Relaxed structures: I-42d AgInSe2(110) on R-3m RbNdS2(10-14)

3 cells of AgInSe2(110) on 4 of RbNdS2(10-14), with [1-10] along [1-210]; the film is strained by +2.4% and −3.2% in the plane and −0.1% along its normal. The learned potential PET-MAD placed the film on the substrate, for up to three pairs of terminations. DFT then relaxed up to 6 Å on each side of the interface, with the rest of the substrate held and the rest of the film rigid, and the same atoms of each slab alone.

The interface (33 Ag, 33 In, 24 Nd, 24 Rb, 48 S and 66 Se atoms), relaxed in r2SCAN+rVV10:
228
Lattice="-8.3916 0 0 -4.1958 -18.0893 0 0 0 53.76" pbc="T T F"
S -8.389 -16.372 6.574
S -4.193 -16.372 6.574
Rb -10.484 -9.932 6.585
Rb -6.288 -9.932 6.585
S -8.389 -7.328 6.574
S -4.193 -7.328 6.574
Rb -6.288 -0.887 6.585
Rb -2.093 -0.887 6.585
Nd -10.49 -14.542 6.885
Nd -6.294 -14.542 6.885
S -8.39 -12.529 6.936
S -4.194 -12.529 6.936
Nd -6.294 -5.498 6.885
Nd -2.098 -5.498 6.885
S -8.39 -3.484 6.936
S -4.194 -3.484 6.936
S -10.49 -14.369 9.69
S -6.294 -14.369 9.69
S -6.294 -5.324 9.69
S -2.098 -5.324 9.69
Rb -8.39 -16.934 9.838
Rb -4.194 -16.934 9.838
Nd -8.393 -12.355 9.817
Nd -4.197 -12.355 9.817
Rb -8.39 -7.89 9.838
Rb -4.194 -7.89 9.838
Nd -8.393 -3.311 9.817
Nd -4.197 -3.311 9.817
S -10.491 -10.415 10.014
S -6.295 -10.415 10.014
S -6.295 -1.371 10.014
S -2.099 -1.371 10.014
S -8.392 -12.299 12.757
S -4.196 -12.299 12.757
S -8.392 -3.254 12.757
S -4.196 -3.254 12.757
Rb -10.489 -14.884 12.962
Rb -6.294 -14.884 12.962
Nd -10.49 -10.362 12.962
Nd -6.294 -10.362 12.962
Rb -6.294 -5.839 12.962
Rb -2.098 -5.839 12.962
Nd -6.294 -1.317 12.962
Nd -2.098 -1.317 12.962
S -8.392 -17.469 13.168
S -4.196 -17.469 13.168
S -8.392 -8.425 13.168
S -4.196 -8.425 13.168
S -10.489 -10.352 15.825
S -6.294 -10.352 15.825
S -6.294 -1.308 15.825
S -2.098 -1.308 15.825
Nd -8.392 -17.46 16.031
Nd -4.196 -17.46 16.031
Rb -8.392 -12.938 16.031
Rb -4.196 -12.938 16.031
Nd -8.392 -8.415 16.031
Nd -4.196 -8.415 16.031
Rb -8.392 -3.893 16.031
Rb -4.196 -3.893 16.031
S -10.49 -15.523 16.236
S -6.294 -15.523 16.236
S -6.294 -6.478 16.236
S -2.098 -6.478 16.236
S -8.393 -17.414 18.864
S -4.191 -17.417 18.884
S -4.199 -8.345 18.927
S -8.389 -8.352 18.951
Nd -10.477 -15.523 19.071
Nd -6.302 -15.517 19.082
Rb -6.301 -10.965 19.145
Nd -6.302 -6.408 19.143
Rb -2.109 -1.823 19.116
Rb -10.482 -10.977 19.159
Nd -2.093 -6.399 19.152
Rb -6.282 -1.809 19.162
S -8.385 -13.523 19.309
S -4.198 -13.517 19.314
S -8.375 -4.463 19.347
S -4.213 -4.465 19.382
S -6.291 -15.516 21.835
S -10.48 -15.573 21.858
S -2.094 -6.252 22.046
Nd -8.43 -13.695 22.147
Nd -4.145 -13.7 22.107
Rb -4.205 -9.122 22.142
S -6.305 -6.25 22.108
Nd -8.458 -4.281 22.206
Nd -4.137 -4.32 22.199
Rb -8.466 -9.049 22.258
S -2.112 -2.344 22.275
S -6.281 -2.265 22.384
S -10.496 -11.755 22.464
Rb -4.242 -17.83 22.594
S -6.275 -11.891 22.966
Rb -8.318 -17.767 23.09
Ag -6.272 -6.674 24.597
Ag -10.431 -12.884 24.721
In -6.444 -2.278 24.913
Ag -1.821 -1.994 24.908
Se -8.454 -14.711 24.992
Se -4.147 -14.678 25.032
In -6.362 -13.252 25.119
Se -4.258 -8.413 25.197
Se -8.383 -3.869 25.196
Se -4.121 -3.367 25.212
Se -8.219 -8.594 25.429
In -2.084 -7.553 25.976
Se -6.25 -0.007 26.404
Se -1.992 -0.069 26.842
In -4.12 -16.512 26.909
Ag -4.004 -10.309 26.877
Ag -8.265 -16.48 26.983
Se -10.352 -11.869 27.193
Se -6.101 -11.868 27.285
In -8.212 -10.403 27.298
Se -6.191 -6.026 27.278
Se -1.871 -5.625 27.627
In -4.173 -4.483 27.551
Ag -7.931 -4.219 27.801
Ag -6.137 -0.869 28.891
Se -4.069 -15.139 29.151
In -2.063 -1.31 29.214
Se -8.355 -15.083 29.251
In -10.428 -13.473 29.266
Se -4.257 -9.086 29.309
Ag -6.196 -13.562 29.355
Se -8.436 -8.922 29.409
In -6.295 -7.51 29.383
Ag -2.262 -7.503 29.366
Se -4.242 -2.703 29.418
Se -8.206 -2.539 29.627
Se -6.232 -18.019 31.443
Se -10.428 -11.989 31.443
Se -6.232 -5.959 31.443
Se -10.404 -18.019 31.495
In -8.318 -16.481 31.468
Ag -4.123 -16.455 31.468
Se -6.209 -11.989 31.495
In -4.122 -10.451 31.468
Ag -8.319 -10.425 31.468
Se -2.013 -5.96 31.495
In -8.318 -4.421 31.468
Ag -4.123 -4.395 31.468
Se -8.308 -15.004 33.609
In -6.222 -13.465 33.635
Ag -10.419 -13.441 33.635
Se -4.112 -8.974 33.609
Ag -6.223 -7.411 33.635
In -2.026 -7.435 33.635
Se -8.308 -2.944 33.609
In -6.222 -1.406 33.635
Ag -2.027 -1.381 33.635
Se -4.136 -15.003 33.659
Se -8.332 -8.973 33.659
Se -4.136 -2.944 33.659
Se -10.428 -18.019 35.774
Se -6.209 -18.019 35.826
Ag -8.319 -16.455 35.799
In -4.122 -16.481 35.798
Se -10.404 -11.989 35.826
Se -6.232 -11.989 35.774
In -8.318 -10.451 35.798
Ag -4.123 -10.425 35.799
Se -6.209 -5.96 35.826
Se -2.036 -5.959 35.774
Ag -8.319 -4.395 35.799
In -4.122 -4.421 35.798
Se -4.112 -15.004 37.939
Se -8.308 -8.974 37.939
Se -4.112 -2.944 37.939
Se -8.332 -15.003 37.99
In -10.418 -13.465 37.966
Ag -6.223 -13.441 37.965
Se -4.136 -8.973 37.99
In -6.222 -7.435 37.966
Ag -2.027 -7.411 37.965
Se -8.332 -2.944 37.99
Ag -6.223 -1.381 37.965
In -2.026 -1.406 37.966
Se -6.232 -18.019 40.104
In -8.318 -16.481 40.129
Ag -4.123 -16.455 40.129
Se -10.428 -11.989 40.104
In -4.122 -10.451 40.129
Ag -8.319 -10.425 40.129
Se -6.232 -5.959 40.104
In -8.318 -4.421 40.129
Ag -4.123 -4.395 40.129
Se -10.404 -18.019 40.156
Se -6.209 -11.989 40.156
Se -2.013 -5.96 40.156
Se -8.283 -14.994 42.295
Se -4.124 -15.04 42.316
In -6.173 -13.464 42.286
Ag -10.417 -13.44 42.296
Se -8.32 -9.011 42.316
Se -4.087 -8.965 42.295
Ag -6.221 -7.41 42.296
In -1.977 -7.434 42.286
Se -4.124 -2.981 42.316
Se -8.283 -2.935 42.295
In -6.173 -1.404 42.286
Ag -2.025 -1.381 42.296
Se -10.336 -17.882 44.33
Se -6.14 -11.852 44.33
Se -1.944 -5.822 44.33
In -4.195 -16.582 44.434
In -8.39 -10.553 44.434
In -4.195 -4.523 44.434
Se -6.387 -17.962 44.456
Se -10.582 -11.932 44.456
Se -6.387 -5.903 44.456
Ag -8.34 -16.039 44.736
Ag -4.144 -10.009 44.736
Ag -8.34 -3.979 44.736
Ag -6.401 -13.871 45.903
Ag -2.205 -7.841 45.903
Ag -6.401 -1.811 45.903
In -10.313 -13.995 45.971
In -6.117 -7.965 45.971
In -1.921 -1.935 45.971
Se -4.137 -15.132 46.567
Se -8.333 -9.103 46.567
Se -4.137 -3.073 46.567
Se -8.341 -14.996 47.115
Se -4.145 -8.966 47.115
Se -8.341 -2.936 47.115

The strained slab of I-42d AgInSe2(110) alone (33 Ag, 33 In and 66 Se atoms), relaxed in r2SCAN+rVV10:
132
Lattice="-8.3916 0 0 -4.1958 -18.0893 0 0 0 35.84" pbc="T T F"
Se -8.293 -14.948 6.602
Se -4.095 -8.928 6.603
Se -8.292 -2.886 6.6
Se -4.099 -15.064 7.149
Se -8.29 -9.03 7.15
Se -4.098 -3.002 7.148
In -6.326 -13.932 7.733
In -2.129 -7.905 7.728
In -6.325 -1.87 7.733
Ag -10.229 -13.838 7.816
Ag -6.02 -7.806 7.816
Ag -1.835 -1.777 7.814
Ag -8.299 -15.998 8.966
Ag -4.1 -9.963 8.974
Ag -8.298 -3.938 8.962
Se -10.25 -17.915 9.275
In -4.053 -16.523 9.279
Se -6.053 -11.885 9.273
In -8.247 -10.494 9.277
Se -1.859 -5.855 9.266
In -4.053 -4.464 9.276
Se -6.297 -17.85 9.38
Se -10.492 -11.819 9.38
Se -6.298 -5.79 9.378
Se -8.367 -14.964 11.421
Se -4.125 -14.99 11.407
In -10.465 -13.417 11.435
Ag -6.241 -13.409 11.432
Se -8.319 -8.962 11.406
Se -4.167 -8.93 11.425
In -6.269 -7.386 11.435
Ag -2.038 -7.374 11.428
Se -8.369 -2.906 11.42
Se -4.123 -2.933 11.406
Ag -6.24 -1.353 11.434
In -2.073 -1.357 11.436
Se -10.411 -17.977 13.623
Se -6.238 -17.976 13.571
In -8.325 -16.438 13.596
Ag -4.13 -16.412 13.596
Se -10.434 -11.947 13.571
Se -6.215 -11.947 13.623
Ag -8.325 -10.382 13.596
In -4.129 -10.408 13.596
Se -6.238 -5.917 13.571
Se -2.019 -5.917 13.623
In -8.325 -4.378 13.596
Ag -4.13 -4.353 13.596
Se -8.315 -14.961 15.736
Se -4.119 -8.931 15.736
Se -8.315 -2.902 15.736
Se -4.142 -14.961 15.787
Ag -10.425 -13.398 15.763
In -6.229 -13.423 15.763
Se -8.338 -8.931 15.787
Ag -6.229 -7.368 15.763
In -2.033 -7.393 15.763
Se -4.142 -2.901 15.787
In -6.229 -1.363 15.763
Ag -2.034 -1.339 15.763
Se -10.434 -17.976 17.901
Ag -8.325 -16.412 17.926
In -4.129 -16.438 17.926
Se -6.238 -11.947 17.901
In -8.325 -10.408 17.926
Ag -4.13 -10.382 17.926
Se -2.043 -5.917 17.901
Ag -8.325 -4.353 17.926
In -4.129 -4.378 17.926
Se -6.215 -17.977 17.953
Se -10.411 -11.947 17.953
Se -6.215 -5.917 17.953
Se -8.338 -14.961 20.117
Se -4.119 -14.961 20.067
In -10.424 -13.423 20.093
Ag -6.229 -13.398 20.093
Se -8.315 -8.931 20.067
Se -4.142 -8.931 20.117
In -6.229 -7.393 20.093
Ag -2.034 -7.368 20.093
Se -8.338 -2.901 20.117
Se -4.119 -2.902 20.067
In -2.033 -1.363 20.093
Ag -6.229 -1.339 20.093
Se -6.238 -17.976 22.232
Se -10.434 -11.947 22.232
Se -6.238 -5.917 22.232
Se -10.411 -17.977 22.283
In -8.325 -16.438 22.256
Ag -4.13 -16.412 22.257
Se -6.215 -11.947 22.283
Ag -8.325 -10.382 22.257
In -4.129 -10.408 22.256
Se -2.019 -5.917 22.283
In -8.325 -4.378 22.256
Ag -4.13 -4.353 22.257
Se -8.289 -14.952 24.423
Se -4.131 -14.998 24.444
Ag -10.423 -13.398 24.424
In -6.18 -13.421 24.413
Se -8.327 -8.968 24.444
Se -4.094 -8.922 24.423
Ag -6.228 -7.368 24.424
In -1.984 -7.391 24.413
Se -8.289 -2.892 24.423
Se -4.131 -2.938 24.444
In -6.18 -1.362 24.413
Ag -2.032 -1.338 24.424
Se -10.343 -17.839 26.457
Se -6.147 -11.81 26.457
Se -1.951 -5.78 26.457
Se -6.393 -17.919 26.583
In -4.201 -16.54 26.562
Se -10.589 -11.89 26.583
In -8.397 -10.51 26.562
Se -6.393 -5.86 26.583
In -4.201 -4.48 26.562
Ag -8.347 -15.996 26.864
Ag -4.151 -9.967 26.864
Ag -8.347 -3.937 26.864
Ag -6.407 -13.828 28.031
Ag -2.212 -7.798 28.031
Ag -6.407 -1.768 28.031
In -10.319 -13.952 28.099
In -6.124 -7.922 28.099
In -1.928 -1.893 28.099
Se -4.144 -15.09 28.695
Se -8.339 -9.06 28.695
Se -4.144 -3.03 28.695
Se -8.347 -14.953 29.242
Se -4.151 -8.923 29.242
Se -8.347 -2.893 29.242
